Relaxed surfaces of Gd5Pd2Sb (I4/mcm)

Miller indices refer to the conventional cell with roughly a = 8.0 Å, c = 13.4 Å. A slab's termination, or an adsorbate's site, needn't be the most stable one. Unless it was free, the lattice is the bulk crystal's, which may come from another functional.

A (001) slab (20 Gd, 8 Pd and 4 Sb atoms, net moment 158.9 μB), relaxed in r2SCAN with the first 16 atoms held:
32
Lattice="7.7921 0 0 0 7.7921 0 0 0 27.8077" pbc="T T F"
Gd 0 0 11.175
Pd 2.884 1.012 11.175
Pd 6.78 2.884 11.175
Gd 3.896 3.896 11.175
Pd 1.012 4.908 11.175
Pd 4.908 6.78 11.175
Gd 5.151 1.255 13.147
Gd 1.255 2.641 13.147
Gd 6.537 5.151 13.147
Gd 2.641 6.537 13.147
Sb 0 0 14.66
Sb 3.896 3.896 14.66
Gd 2.641 1.255 16.173
Gd 6.537 2.641 16.173
Gd 1.255 5.151 16.173
Gd 5.151 6.537 16.173
Sb 0 0 7.985
Sb 3.896 3.896 7.985
Gd 5.239 1.343 9.191
Gd 1.343 2.553 9.191
Gd 6.449 5.239 9.191
Gd 2.553 6.449 9.191
Gd 0 0 18.099
Gd 3.896 3.896 18.099
Pd 4.9 1.004 18.279
Pd 1.004 2.892 18.279
Pd 6.788 4.9 18.279
Pd 2.892 6.788 18.279
Gd 2.584 1.312 20.027
Gd 6.48 2.584 20.027
Gd 1.312 5.208 20.027
Gd 5.208 6.48 20.027

A (001) slab (40 Gd, 16 Pd and 8 Sb atoms, net moment 317.5 μB), relaxed in r2SCAN:
64
Lattice="7.7921 0 0 0 15.5841 0 0 0 29.3206" pbc="T T F"
Sb 3.876 3.908 7.899
Sb 7.772 15.572 7.899
Gd 5.236 1.354 9.11
Gd 1.34 2.542 9.11
Gd 6.396 5.176 9.222
Gd 2.636 6.428 9.248
Gd 6.532 13.052 9.248
Gd 2.5 14.304 9.222
Gd 5.206 9.139 9.375
Gd 1.31 10.341 9.375
Pd 2.885 0.984 11.072
Pd 6.781 2.912 11.072
Pd 0.972 4.909 11.062
Pd 4.926 6.801 11.075
Pd 2.901 8.804 11.099
Pd 6.797 10.676 11.099
Pd 1.03 12.679 11.075
Pd 4.868 14.571 11.062
Gd 7.774 0.072 11.169
Gd 3.878 3.824 11.169
Gd 0.005 7.693 11.236
Gd 3.901 11.788 11.236
Gd 5.129 1.232 13.158
Gd 1.233 2.664 13.158
Gd 6.506 5.115 13.168
Gd 2.68 6.518 13.152
Gd 5.151 9.063 13.16
Gd 1.255 10.417 13.16
Gd 6.576 12.962 13.152
Gd 2.61 14.365 13.168
Sb 0 0.026 14.66
Sb 3.896 3.87 14.66
Sb 0 7.759 14.66
Sb 3.896 11.722 14.66
Gd 2.663 1.232 16.162
Gd 6.559 2.664 16.162
Gd 1.286 5.115 16.152
Gd 5.112 6.518 16.169
Gd 2.641 9.063 16.161
Gd 6.537 10.417 16.161
Gd 1.216 12.962 16.169
Gd 5.182 14.365 16.152
Gd 7.787 7.693 18.084
Gd 3.891 11.788 18.084
Gd 0.018 0.072 18.152
Pd 4.907 0.984 18.248
Pd 1.011 2.912 18.248
Gd 3.914 3.824 18.152
Pd 2.866 6.801 18.245
Pd 4.891 8.804 18.222
Pd 0.995 10.676 18.222
Pd 6.762 12.679 18.245
Pd 6.82 4.909 18.259
Pd 2.924 14.571 18.259
Gd 2.586 9.139 19.946
Gd 6.482 10.341 19.946
Gd 1.396 5.176 20.098
Gd 5.156 6.428 20.073
Gd 1.26 13.052 20.073
Gd 5.292 14.304 20.098
Gd 2.556 1.354 20.211
Gd 6.452 2.542 20.211
Sb 3.916 3.908 21.421
Sb 0.02 15.572 21.421

A (105) slab (50 Gd, 20 Pd and 10 Sb atoms, net moment 397.2 μB), relaxed in r2SCAN with the first 40 atoms held:
80
Lattice="7.7921 0 0 -3.896 20.6896 0 0 0 30.596" pbc="T T F"
Pd 2.884 3.744 12.09
Gd -1.255 18.567 12.094
Sb 0 13.207 12.405
Pd 6.78 1.981 12.721
Gd -1.255 7.847 12.716
Gd 1.255 16.203 12.94
Gd 3.896 1.028 13.062
Gd 2.641 6.543 13.183
Pd 1.012 0.076 13.403
Gd -2.641 14.899 13.407
Sb 3.896 9.539 13.718
Gd 5.151 4.179 14.029
Pd 1.012 19.002 14.033
Gd 2.641 12.535 14.253
Gd 3.896 18.05 14.374
Gd 1.255 2.875 14.496
Gd -1.255 11.231 14.72
Pd -1.012 17.097 14.715
Sb 0 5.871 15.031
Gd 6.537 0.511 15.342
Pd 2.884 15.334 15.346
Gd 1.255 8.867 15.565
Gd 0 14.381 15.687
Gd -1.255 19.896 15.808
Gd 5.151 7.562 16.032
Pd 4.908 13.429 16.028
Sb 3.896 2.202 16.343
Pd 1.012 11.666 16.659
Gd 1.255 17.532 16.654
Gd 2.641 5.199 16.878
Gd 3.896 10.713 16.999
Gd -2.641 16.228 17.121
Gd 6.537 3.894 17.345
Pd -1.012 9.761 17.34
Sb 3.896 19.224 17.656
Pd 2.884 7.997 17.971
Gd 2.641 13.864 17.967
Gd 1.255 1.53 18.191
Gd 0 7.045 18.312
Gd -1.255 12.559 18.433
Gd 5.083 10.342 7.91
Gd 1.194 9.076 8.333
Gd 0.069 12.293 8.997
Pd 5.048 12.965 8.969
Gd 6.412 6.549 9.125
Pd 2.825 11.164 9.457
Gd 2.555 5.282 9.576
Pd -1.096 9.332 9.967
Gd -1.288 15.21 10.261
Gd 5.206 2.854 10.474
Gd 3.831 8.415 10.498
Pd 0.967 7.393 10.645
Gd 2.748 13.953 10.631
Gd 1.289 1.678 10.929
Sb 3.925 16.908 11.194
Pd 4.865 5.639 11.294
Gd 5.235 11.527 11.392
Gd 2.647 19.806 11.724
Gd -0.024 4.756 11.799
Gd 1.182 10.281 11.815
Gd 5.215 0.232 18.652
Pd 4.869 6.123 18.709
Sb 0.033 15.514 18.851
Pd 0.969 4.317 19.33
Gd 1.367 10.098 19.339
Gd -1.164 18.459 19.443
Gd 3.9 3.399 19.567
Gd 5.238 8.986 19.74
Gd 2.605 17.23 19.824
Sb 3.916 11.823 19.983
Pd 6.784 2.355 20.066
Pd 2.829 0.561 20.546
Gd 2.542 6.421 20.673
Gd 3.965 20.219 20.95
Gd 6.402 5.293 21.051
Pd 1.155 19.495 21.058
Sb -0.007 8.102 21.326
Gd 1.334 2.77 21.749
Gd 5.027 1.512 22.172
Sb 3.868 4.354 22.662

A (103) slab (30 Gd, 12 Pd and 6 Sb atoms, net moment 238.4 μB), relaxed in r2SCAN with the first 19 atoms held:
48
Lattice="7.7921 0 0 -3.896 13.6087 0 0 0 27.4595" pbc="T T F"
Gd 6.537 1.706 11.681
Sb 3.896 12.272 11.734
Gd 2.641 9.229 11.787
Pd -1.012 4.663 12.214
Gd 2.641 0.516 12.391
Gd 3.896 3.794 12.732
Gd 5.151 7.072 13.073
Pd 1.012 2.925 13.25
Sb 0 8.925 13.73
Gd 1.255 11.968 13.677
Gd 1.255 5.882 13.783
Pd 4.908 1.317 14.209
Gd -2.641 10.778 14.386
Gd 0 0.448 14.728
Gd 6.537 3.726 15.069
Pd -1.012 13.188 15.246
Sb 3.896 5.579 15.725
Gd 2.641 8.622 15.672
Gd 2.641 2.536 15.778
Gd -1.202 8.583 7.903
Pd -1.16 11.354 8.427
Gd 2.678 7.421 8.586
Gd 3.818 10.694 8.621
Gd 1.29 0.2 9.245
Pd 1.056 9.656 9.273
Sb 3.887 2.039 9.816
Gd 5.241 4.955 9.795
Gd 1.14 12.642 9.865
Pd 4.974 7.957 10.107
Gd 1.347 3.877 10.432
Gd 0.018 7.126 10.803
Gd -1.345 10.391 11.077
Pd 2.914 6.217 11.159
Pd 2.945 11.615 16.24
Gd -1.322 7.453 16.368
Gd 0.005 10.746 16.656
Gd 5.235 0.335 17.164
Pd 4.911 9.832 17.33
Sb -0.015 2.206 17.629
Gd 1.17 5.203 17.616
Gd -2.489 12.921 17.765
Gd 5.182 4.058 18.232
Pd 1.069 8.158 18.169
Gd 3.831 7.214 18.768
Gd 2.585 10.555 18.91
Pd -1.156 6.529 19.008
Sb 0.041 12.289 19.51
Gd -1.148 9.407 19.557

A (102) slab (50 Gd, 20 Pd and 10 Sb atoms, net moment 397 μB), relaxed in r2SCAN:
80
Lattice="7.7921 0 0 0 20.9095 0 0 0 27.1191" pbc="T T F"
Gd 6.623 0.658 7.937
Pd 6.591 3.61 7.902
Gd 1.169 11.113 7.937
Pd 1.201 14.064 7.902
Gd 5.165 6.214 8.196
Gd 2.627 16.668 8.196
Gd 3.796 3.018 8.25
Gd 3.997 13.473 8.25
Sb 7.748 8.175 8.43
Sb 0.044 18.629 8.43
Gd 5.254 10.126 8.784
Gd 2.538 20.58 8.784
Pd 1.016 2.191 9.021
Gd 1.124 5.216 8.996
Pd 6.776 12.645 9.021
Gd 6.668 15.671 8.996
Pd 4.861 0.783 10.156
Pd 2.931 11.238 10.156
Gd 2.64 8.212 10.31
Gd 5.152 18.667 10.31
Gd 6.43 3.246 10.681
Gd 1.362 13.701 10.681
Sb 3.811 5.233 10.918
Sb 3.981 15.687 10.918
Gd 0.008 10.39 11.047
Gd 7.784 20.845 11.047
Gd 6.442 7.142 11.232
Gd 1.35 17.597 11.232
Gd 2.603 2.287 11.531
Gd 5.189 12.742 11.531
Pd 4.92 9.739 11.657
Pd 2.872 20.194 11.657
Gd 1.22 5.325 12.867
Pd 1.014 8.315 12.895
Gd 6.572 15.78 12.867
Pd 6.778 18.769 12.895
Gd 5.072 0.401 13.259
Gd 2.721 10.856 13.259
Sb 7.764 2.324 13.56
Gd 3.896 7.551 13.56
Sb 0.028 12.778 13.56
Gd 3.896 18.006 13.56
Gd 5.072 4.246 13.86
Gd 2.721 14.701 13.86
Pd 6.778 6.787 14.224
Pd 1.014 17.242 14.224
Gd 6.572 9.777 14.252
Gd 1.22 20.232 14.252
Pd 2.872 5.363 15.462
Pd 4.92 15.818 15.462
Gd 2.603 2.36 15.588
Gd 5.189 12.814 15.588
Gd 1.35 7.96 15.887
Gd 6.442 18.414 15.887
Gd 7.784 4.712 16.072
Gd 0.008 15.166 16.072
Sb 3.981 9.869 16.201
Sb 3.811 20.324 16.201
Gd 6.43 1.401 16.438
Gd 1.362 11.856 16.438
Gd 5.152 6.89 16.809
Gd 2.64 17.345 16.809
Pd 4.861 3.864 16.964
Pd 2.931 14.319 16.964
Pd 1.016 2.457 18.098
Gd 6.668 9.885 18.123
Pd 6.776 12.911 18.098
Gd 1.124 20.34 18.123
Gd 2.538 4.976 18.335
Gd 5.254 15.431 18.335
Sb 0.044 6.927 18.689
Sb 7.748 17.382 18.689
Gd 3.796 1.629 18.869
Gd 2.627 8.888 18.923
Gd 3.997 12.084 18.869
Gd 5.165 19.343 18.923
Pd 6.591 1.038 19.217
Gd 6.623 3.989 19.182
Pd 1.201 11.492 19.217
Gd 1.169 14.444 19.182
